Relaxed crystal structures

MgSc2WTe6 (C2/m), relaxed in r2SCAN+rVV10:
{"group": "C2/m", "cell": {"a": 40.598, "b": 4.078, "c": 6.951, "beta": 93.34}, "sites": [["Mg", "2a", 0, 0, 0], ["Mg", "2d", 0, 0.5, 0.5], ["Sc", "4i", 0.0901, 0, 0.0303], ["Sc", "4i", 0.4095, 0, 0.4684], ["W", "4i", 0.2487, 0, 0.7133], ["Te", "4i", 0.0429, 0, 0.3491], ["Te", "4i", 0.1293, 0, 0.71], ["Te", "4i", 0.2078, 0, 0.3934], ["Te", "4i", 0.2839, 0, 0.0967], ["Te", "4i", 0.3712, 0, 0.7926], ["Te", "4i", 0.4572, 0, 0.1516]]}

MgSc2WTe6 (P1), relaxed in r2SCAN+rVV10:
{"group": "P1", "cell": {"a": 11.855, "b": 11.848, "c": 7.265, "alpha": 105.04, "beta": 90.89, "gamma": 119.95}, "sites": [["W", "1a", 0.06, 0.03, 0], ["W", "1a", 0.3057, 0.0365, -0.0035], ["W", "1a", 0.312, 0.2784, -0.0051], ["Sc", "1a", 0.6745, 0.0073, 0.0034], ["Sc", "1a", 0.0027, 0.3377, 0.0031], ["Sc", "1a", 0.6657, 0.3375, -0.0035], ["Sc", "1a", 0.0034, 0.684, -0.0043], ["Sc", "1a", 0.3408, 0.6766, 0.0013], ["Sc", "1a", 0.6713, 0.6768, 0.0066], ["Mg", "1a", 0.1821, 0.6693, 0.4756], ["Mg", "1a", 0.8233, 0.3323, 0.4934], ["Mg", "1a", 0.5196, 0.6723, 0.5162], ["Te", "1a", 0.2593, 0.1825, 0.2967], ["Te", "1a", 0.567, 0.1606, 0.231], ["Te", "1a", 0.9321, 0.1701, 0.2432], ["Te", "1a", 0.2604, 0.4934, 0.2405], ["Te", "1a", 0.5635, 0.4832, 0.2352], ["Te", "1a", 0.9191, 0.5151, 0.2534], ["Te", "1a", 0.2578, 0.8542, 0.2351], ["Te", "1a", 0.5907, 0.844, 0.2624], ["Te", "1a", 0.9385, 0.8644, 0.2403], ["Te", "1a", 0.0877, 0.1702, 0.7462], ["Te", "1a", 0.407, 0.1643, 0.7321], ["Te", "1a", 0.7502, 0.1716, 0.7467], ["Te", "1a", 0.0839, 0.5093, 0.7442], ["Te", "1a", 0.4111, 0.492, 0.7681], ["Te", "1a", 0.7484, 0.5074, 0.7449], ["Te", "1a", 0.0874, 0.8509, 0.7283], ["Te", "1a", 0.411, 0.8562, 0.7616], ["Te", "1a", 0.7747, 0.8541, 0.7683]]}

MgSc2WTe6 (P-1), relaxed in r2SCAN+rVV10:
{"group": "P-1", "cell": {"a": 7.106, "b": 7.202, "c": 52.117, "alpha": 89.78, "beta": 92.24, "gamma": 119.66}, "sites": [["Te", "2i", 0.3254, 0.677, -0.0001], ["Mg", "2i", 0.3874, 0.0048, 0.0338], ["Mg", "2i", 0.0197, 0.382, 0.0336], ["Te", "2i", 0.7238, 0.0211, 0.0665], ["Te", "2i", 0.0481, 0.6935, 0.0692], ["Te", "2i", 0.36, 0.3364, 0.0643], ["Sc", "2i", 0.0601, 0.0329, 0.0993], ["Mg", "2i", 0.397, 0.6857, 0.0965], ["Mg", "2i", 0.7102, 0.3465, 0.0965], ["Te", "2i", 0.4077, 0.04, 0.1325], ["Te", "2i", 0.0685, 0.3607, 0.1329], ["Te", "2i", 0.7279, 0.6987, 0.132], ["Sc", "2i", 0.7479, 0.0361, 0.1651], ["Sc", "2i", 0.4156, 0.3699, 0.1651], ["Te", "2i", 0.0919, 0.0421, 0.1972], ["Te", "2i", 0.4253, 0.7042, 0.197], ["Te", "2i", 0.7607, 0.3748, 0.1969], ["Sc", "2i", 0.1011, 0.376, 0.2292], ["Sc", "2i", 0.7698, 0.7088, 0.2289], ["Te", "2i", 0.7818, 0.0467, 0.2612], ["Te", "2i", 0.115, 0.7133, 0.2613], ["Te", "2i", 0.4494, 0.3842, 0.2614], ["Sc", "2i", 0.1233, 0.0534, 0.2971], ["Sc", "2i", 0.4618, 0.7147, 0.2974], ["Sc", "2i", 0.8002, 0.3912, 0.2973], ["Te", "2i", 0.4739, 0.0575, 0.3254], ["Te", "2i", 0.1402, 0.3896, 0.3273], ["Te", "2i", 0.8087, 0.7244, 0.3273], ["W", "2i", -0.0449, -0.0497, 0.4295], ["W", "2i", 0.4555, -0.0485, 0.4293], ["W", "2i", 0.3837, 0.3063, 0.4335], ["W", "2i", 0.8846, 0.3063, 0.4335], ["Te", "2i", 0.1006, 0.2179, 0.4712], ["Te", "2i", 0.6007, 0.218, 0.4711], ["Te", "2i", 0.0927, 0.7081, 0.4591], ["Te", "2i", 0.592, 0.7083, 0.4591], ["Te", "2i", 0.2381, 0.0401, 0.3918], ["Te", "2i", 0.7404, 0.04, 0.3917], ["Te", "2i", 0.2474, 0.5499, 0.4036], ["Te", "2i", 0.7467, 0.5485, 0.4034]]}

MgSc2WTe6 (P1), relaxed in r2SCAN+rVV10:
{"group": "P1", "cell": {"a": 7.09, "b": 7.178, "c": 51.934, "alpha": 89.14, "beta": 91.34, "gamma": 119.4}, "sites": [["Te", "1a", 0, 0, 0.174], ["Te", "1a", 0.3352, 0.6695, 0.1725], ["Te", "1a", 0.6678, 0.3346, 0.1725], ["Sc", "1a", 0.6661, -0.0002, 0.2033], ["Sc", "1a", 0.0037, 0.6627, 0.2031], ["Sc", "1a", 0.3398, 0.337, 0.203], ["Te", "1a", 0.3391, -0.0011, 0.2386], ["Te", "1a", 0.0093, 0.332, 0.2386], ["Te", "1a", 0.675, 0.6641, 0.2386], ["Mg", "1a", 0.3446, 0.6654, 0.2685], ["Mg", "1a", 0.6766, 0.3286, 0.2686], ["Te", "1a", 0.6846, -0.0039, 0.3049], ["Te", "1a", 0.0178, 0.6598, 0.3055], ["Te", "1a", 0.3542, 0.3326, 0.3055], ["Sc", "1a", 0.3577, -0.0053, 0.3379], ["Sc", "1a", 0.0204, 0.3256, 0.3382], ["Sc", "1a", 0.6896, 0.6639, 0.3381], ["Te", "1a", 0.0263, -0.0068, 0.3706], ["Te", "1a", 0.3606, 0.6622, 0.3707], ["Te", "1a", 0.6915, 0.3247, 0.3706], ["Sc", "1a", 0.6969, -0.0078, 0.4027], ["Te", "1a", 0.3674, -0.0086, 0.4347], ["Te", "1a", 0.0331, 0.3228, 0.4351], ["Te", "1a", 0.7018, 0.6592, 0.4351], ["Sc", "1a", 0.0378, -0.0103, 0.4674], ["Sc", "1a", 0.3726, 0.6602, 0.4674], ["Sc", "1a", 0.702, 0.3191, 0.4675], ["Te", "1a", 0.7085, -0.012, 0.5004], ["Te", "1a", 0.0412, 0.6559, 0.5001], ["Te", "1a", 0.3733, 0.3209, 0.5001], ["Sc", "1a", 0.3778, -0.0131, 0.531], ["Te", "1a", 0.0487, -0.0133, 0.5643], ["Te", "1a", 0.383, 0.6535, 0.5643], ["Te", "1a", 0.7145, 0.318, 0.5644], ["Sc", "1a", 0.7184, -0.0157, 0.5962], ["Sc", "1a", 0.0529, 0.6534, 0.596], ["Sc", "1a", 0.3843, 0.3162, 0.5962], ["Te", "1a", 0.3881, -0.0198, 0.6299], ["Te", "1a", 0.0561, 0.3175, 0.6298], ["Te", "1a", 0.723, 0.6517, 0.6299], ["Sc", "1a", 0.0626, -0.0145, 0.6637], ["Mg", "1a", 0.3947, 0.6451, 0.6657], ["Te", "1a", 0.7348, -0.019, 0.6955], ["Te", "1a", 0.0671, 0.6556, 0.6956], ["Te", "1a", 0.392, 0.3068, 0.6954], ["Mg", "1a", 0.3939, -0.0311, 0.7289], ["Mg", "1a", 0.0664, 0.3083, 0.7281], ["Mg", "1a", 0.7405, 0.6552, 0.7273], ["Te", "1a", 0.0815, -0.0152, 0.7679], ["Te", "1a", 0.3986, 0.6242, 0.7597], ["Te", "1a", 0.7234, 0.3052, 0.7589], ["Mg", "1a", 0.3098, 0.8163, 0.8007], ["Mg", "1a", 0.9159, 0.2063, 0.8008], ["Sc", "1a", 0.7427, 0.6396, 0.7948], ["Te", "1a", 0.6504, -0.1345, 0.8315], ["Te", "1a", -0.0228, 0.5413, 0.8314], ["W", "1a", 0.0164, 0.1074, 0.9312], ["W", "1a", 0.5141, 0.1073, 0.9313], ["W", "1a", 0.4439, 0.4625, 0.9352], ["W", "1a", 0.9435, 0.4621, 0.9355], ["Te", "1a", 0.1533, 0.3664, 0.9731], ["Te", "1a", 0.652, 0.3666, 0.9732], ["Te", "1a", 0.1465, 0.8591, 0.961], ["Te", "1a", 0.6468, 0.8593, 0.9608], ["Te", "1a", 0.3069, 0.2041, 0.8932], ["Te", "1a", 0.8069, 0.2049, 0.8938], ["Te", "1a", 0.3119, 0.7103, 0.9052], ["Te", "1a", 0.8128, 0.7101, 0.9051], ["W", "1a", 1.0727, 1.1721, 0.072], ["W", "1a", 0.5733, 1.1738, 0.0717], ["W", "1a", 0.645, 0.8196, 0.0678], ["W", "1a", 0.146, 0.8194, 0.0678], ["Te", "1a", 0.936, 0.9143, 0.03], ["Te", "1a", 0.4359, 0.9142, 0.0298], ["Te", "1a", 0.9421, 0.421, 0.0423], ["Te", "1a", 0.4412, 0.4211, 0.0424], ["Te", "1a", 0.7808, 1.0779, 0.1098], ["Te", "1a", 0.2835, 1.0771, 0.1099], ["Te", "1a", 0.777, 0.5719, 0.0979], ["Te", "1a", 0.2767, 0.5712, 0.0975]]}

MgSc2WTe6 (P21/m), relaxed in r2SCAN+rVV10:
{"group": "P2_1/m", "cell": {"a": 6.839, "b": 3.944, "c": 20.722, "beta": 90.08}, "sites": [["Mg", "2e", 0.2488, 0.25, 0.0007], ["Te", "2e", 0.5849, 0.25, 0.0851], ["Sc", "2e", 0.9159, 0.25, 0.1809], ["Te", "2e", 0.2528, 0.25, 0.2573], ["Te", "2e", 0.9177, 0.25, 0.914], ["Sc", "2e", 0.5815, 0.25, 0.8207], ["Te", "2e", 0.2512, 0.25, 0.7407], ["W", "2e", 0.1779, 0.25, 0.4972], ["Te", "2e", 0.9076, 0.25, 0.5916], ["Te", "2e", 0.5904, 0.25, 0.4379]]}

MgSc2WTe6 (P1), relaxed in r2SCAN+rVV10:
{"group": "P1", "cell": {"a": 7.102, "b": 7.205, "c": 52.858, "alpha": 87.27, "beta": 94.29, "gamma": 119.64}, "sites": [["Te", "1a", 0, 0, 0.1705], ["Te", "1a", 0.3338, 0.6689, 0.1686], ["Te", "1a", 0.6655, 0.3326, 0.1685], ["Sc", "1a", 0.6731, -0.0023, 0.1986], ["Sc", "1a", 0.0121, 0.6576, 0.1982], ["Sc", "1a", 0.3519, 0.3378, 0.1982], ["Te", "1a", 0.3544, -0.0059, 0.2341], ["Te", "1a", 0.0315, 0.3203, 0.2341], ["Te", "1a", 0.7053, 0.6675, 0.2341], ["Mg", "1a", 0.3749, 0.6599, 0.2591], ["Mg", "1a", 0.7065, 0.3235, 0.2592], ["Te", "1a", 0.0687, -0.0143, 0.3071], ["Te", "1a", 0.4034, 0.651, 0.3106], ["Te", "1a", 0.7376, 0.3191, 0.3106], ["Sc", "1a", 0.7665, -0.0178, 0.3401], ["Sc", "1a", 0.0839, 0.6665, 0.3401], ["Sc", "1a", 0.3999, 0.2983, 0.3402], ["Te", "1a", 0.4363, -0.0211, 0.3731], ["Te", "1a", 0.0978, 0.3136, 0.3731], ["Te", "1a", 0.7636, 0.6446, 0.3732], ["Sc", "1a", 0.1142, -0.0233, 0.4025], ["Te", "1a", 0.8002, -0.0266, 0.4367], ["Te", "1a", 0.1341, 0.6442, 0.4367], ["Te", "1a", 0.4649, 0.305, 0.4358], ["Sc", "1a", 0.4799, -0.0256, 0.468], ["Sc", "1a", 0.1506, 0.3038, 0.4676], ["Sc", "1a", 0.8123, 0.6359, 0.4678], ["Te", "1a", 0.1625, -0.0307, 0.5007], ["Te", "1a", 0.4951, 0.6331, 0.5005], ["Te", "1a", 0.8311, 0.302, 0.5004], ["Sc", "1a", 0.5109, 0.2985, 0.5298], ["Te", "1a", 0.5307, -0.0355, 0.5639], ["Te", "1a", 0.1959, 0.2951, 0.5641], ["Te", "1a", 0.8613, 0.6261, 0.5638], ["Sc", "1a", 0.211, -0.0411, 0.5949], ["Sc", "1a", 0.5439, 0.6251, 0.595], ["Sc", "1a", 0.8757, 0.2924, 0.5952], ["Te", "1a", 0.8916, -0.0474, 0.6284], ["Te", "1a", 0.2263, 0.6245, 0.6283], ["Te", "1a", 0.5602, 0.2891, 0.6285], ["Mg", "1a", 0.5762, -0.0478, 0.6607], ["Mg", "1a", -0.0937, 0.617, 0.661], ["Te", "1a", 0.2636, -0.0491, 0.6934], ["Te", "1a", -0.074, 0.2841, 0.6938], ["Te", "1a", 0.5943, 0.6196, 0.6942], ["Mg", "1a", -0.0589, -0.0516, 0.726], ["Sc", "1a", 0.2711, 0.6157, 0.7258], ["Sc", "1a", 0.6061, 0.274, 0.7259], ["Te", "1a", 0.6177, -0.0644, 0.7606], ["Te", "1a", -0.0532, 0.6111, 0.7566], ["Te", "1a", 0.2995, 0.2919, 0.7581], ["Mg", "1a", 0.6148, 0.2346, 0.7959], ["Mg", "1a", 0.2381, 0.6534, 0.798], ["Mg", "1a", 0.017, 0.0499, 0.7976], ["Te", "1a", 0.9709, 0.319, 0.827], ["Te", "1a", 0.2988, 0.9742, 0.8276], ["W", "1a", -0.0935, 0.0717, 0.9295], ["W", "1a", 0.4062, 0.0709, 0.9297], ["W", "1a", 0.3359, 0.4259, 0.9335], ["W", "1a", 0.8357, 0.4259, 0.9335], ["Te", "1a", 0.0573, 0.328, 0.9708], ["Te", "1a", 0.5577, 0.3285, 0.9708], ["Te", "1a", 0.047, 0.8211, 0.9588], ["Te", "1a", 0.5476, 0.8211, 0.9588], ["Te", "1a", 0.1861, 0.1702, 0.8924], ["Te", "1a", 0.6844, 0.17, 0.8924], ["Te", "1a", 0.1947, 0.6764, 0.9038], ["Te", "1a", 0.6945, 0.6763, 0.9037], ["W", "1a", 1.0132, 1.1309, 0.0685], ["W", "1a", 0.5135, 1.1324, 0.0682], ["W", "1a", 0.5838, 0.778, 0.0643], ["W", "1a", 0.0849, 0.7777, 0.0644], ["Te", "1a", 0.8625, 0.8751, 0.0271], ["Te", "1a", 0.3624, 0.8752, 0.027], ["Te", "1a", 0.8728, 0.3815, 0.0392], ["Te", "1a", 0.3719, 0.3816, 0.0392], ["Te", "1a", 0.7337, 1.0337, 0.1056], ["Te", "1a", 0.2361, 1.0333, 0.1057], ["Te", "1a", 0.7259, 0.5286, 0.094], ["Te", "1a", 0.2252, 0.527, 0.0939]]}

Mg3Sc2Te6 (Cm), relaxed in r2SCAN+rVV10:
{"group": "Cm", "cell": {"a": 7.346, "b": 12.794, "c": 7.273, "beta": 90.85}, "sites": [["Mg", "2a", 0, 0, 0], ["Mg", "4b", 0.1842, 0.1672, 0.443], ["Sc", "4b", 0.0176, 0.3412, 0.019], ["Te", "2a", 0.3491, 0, 0.2668], ["Te", "2a", 0.6645, 0, 0.7957], ["Te", "4b", 0.1749, 0.1696, 0.8159], ["Te", "4b", 0.3482, 0.3313, 0.2629]]}

WTe2 (P31m), relaxed in r2SCAN+rVV10:
{"group": "P31m", "cell": {"a": 6.43, "c": 6.615}, "sites": [["W", "3c", 0.2567, 0, 0], ["Te", "1a", 0, 0, 0.316], ["Te", "2b", "1/3", "2/3", 0.2274], ["Te", "3c", 0.6403, 0, 0.7438]]}

MgSc2WTe6 (P-1), relaxed in r2SCAN+rVV10:
{"group": "P-1", "cell": {"a": 6.878, "b": 7.914, "c": 22.994, "alpha": 84.93, "beta": 81.23, "gamma": 64.65}, "sites": [["Mg", "2i", 0.0023, 0.4081, 0.0876], ["Mg", "2i", 0.0066, 0.226, 0.2727], ["Sc", "2i", 0.2554, 0.3025, 0.6949], ["Sc", "2i", 0.2661, 0.1261, 0.8676], ["Sc", "2i", 0.2695, 0.9464, 0.044], ["Sc", "2i", 0.2712, 0.7661, 0.2178], ["W", "2i", 0.3058, 0.591, 0.4017], ["W", "2i", 0.3111, 0.4749, 0.5236], ["Te", "2i", -0.0015, 0.886, 0.3293], ["Te", "2i", 0.0334, 0.9128, 0.8452], ["Te", "2i", 0.0345, 0.735, 0.0225], ["Te", "2i", 0.04, 0.4085, 0.375], ["Te", "2i", 0.0382, 0.5481, 0.1972], ["Te", "2i", 0.0507, 0.2604, 0.5184], ["Te", "2i", 0.4003, 0.7389, 0.5627], ["Te", "2i", 0.4445, 0.8481, 0.4119], ["Te", "2i", 0.4581, 0.3727, 0.8909], ["Te", "2i", 0.4632, 0.5455, 0.7098], ["Te", "2i", 0.4631, 0.1903, 0.0659], ["Te", "2i", 0.4643, 0.0142, 0.2412]]}

MgSc2Te4 (C2/m), relaxed in r2SCAN+rVV10:
{"group": "I2/m", "cell": {"a": 7.17, "b": 4.126, "c": 13.598, "beta": 90.68}, "sites": [["Mg", "2a", 0, 0, 0], ["Sc", "4i", 0.983, 0, 0.2571], ["Te", "4i", 0.3374, 0, 0.3688], ["Te", "4i", 0.3327, 0, 0.8803]]}

MgSc2WTe6 (P-1), relaxed in r2SCAN:
{"group": "P-1", "cell": {"a": 6.919, "b": 7.998, "c": 23.163, "alpha": 84.78, "beta": 81.18, "gamma": 64.62}, "sites": [["Mg", "2i", 0.0022, 0.4075, 0.0875], ["Mg", "2i", 0.0073, 0.2252, 0.2733], ["Sc", "2i", 0.2536, 0.3024, 0.6961], ["Sc", "2i", 0.2659, 0.1257, 0.8679], ["Sc", "2i", 0.2693, 0.9454, 0.0438], ["Sc", "2i", 0.2715, 0.7648, 0.2173], ["W", "2i", 0.3053, 0.5909, 0.4017], ["W", "2i", 0.3108, 0.4764, 0.523], ["Te", "2i", 0.0007, 0.8837, 0.3284], ["Te", "2i", 0.0314, 0.9155, 0.8458], ["Te", "2i", 0.0331, 0.7362, 0.0226], ["Te", "2i", 0.0372, 0.4119, 0.3747], ["Te", "2i", 0.0373, 0.5487, 0.1968], ["Te", "2i", 0.0488, 0.2631, 0.5188], ["Te", "2i", 0.402, 0.7351, 0.5626], ["Te", "2i", 0.4482, 0.8419, 0.4115], ["Te", "2i", 0.4571, 0.3701, 0.8909], ["Te", "2i", 0.4625, 0.5429, 0.7095], ["Te", "2i", 0.4622, 0.1871, 0.0656], ["Te", "2i", 0.4636, 0.0107, 0.2405]]}
